Relaxed point defects in PdZnHf6 (Pm-3)

Each is one defect in a periodic cell, named by the atoms that it adds and removes. Nearby atoms may have rearranged, and its site needn't be the most stable one. Unless it was free, the lattice is the bulk crystal's, which may come from another functional.

One Zn vacancy (Hf36Pd6Zn5), relaxed in r2SCAN+rVV10:
47
Lattice="-5.3911 -5.3911 5.3911 -5.3911 5.3911 5.3911 -16.1732 0 0" pbc="T T T"
Pd -10.782 0 0
Pd -5.389 0.002 0.005
Zn -13.478 -2.696 2.696
Zn -8.083 -2.696 2.709
Hf -17.515 0.004 2.689
Hf -14.841 -0.025 2.696
Hf -12.114 -0.025 2.695
Hf -9.44 0.004 2.702
Hf -6.733 -0.001 2.703
Hf -4.05 -0.001 2.688
Zn -2.706 2.696 2.697
Hf -16.172 -2.696 4.048
Hf -10.782 -2.696 4.047
Hf -5.39 -2.696 4.052
Hf -16.21 2.696 4.065
Hf -10.758 2.696 4.056
Hf -5.387 2.696 4.051
Hf -18.869 -4.062 5.354
Hf -13.47 -4.05 5.385
Hf -8.092 -4.048 5.396
Hf -18.869 -1.329 5.354
Hf -13.47 -1.341 5.385
Hf -8.092 -1.343 5.396
Pd -16.173 0 5.391
Pd -10.78 -0.002 5.396
Pd -5.393 0.002 5.386
Hf -18.876 1.341 5.397
Hf -13.478 1.329 5.428
Hf -8.081 1.343 5.386
Hf -8.081 4.048 5.386
Hf -18.876 4.05 5.397
Hf -13.478 4.062 5.428
Hf -21.588 -2.696 6.726
Hf -16.136 -2.696 6.717
Hf -10.786 -2.696 6.731
Hf -21.565 2.696 6.735
Hf -16.174 2.696 6.734
Hf -10.783 2.696 6.73
Zn -13.467 -2.696 8.085
Hf -22.906 -0.004 8.08
Hf -20.233 0.025 8.087
Hf -17.505 0.025 8.086
Hf -14.831 -0.004 8.093
Hf -12.124 0.001 8.094
Hf -9.441 0.001 8.079
Zn -8.09 2.696 8.073
Pd -10.784 -0.002 10.777
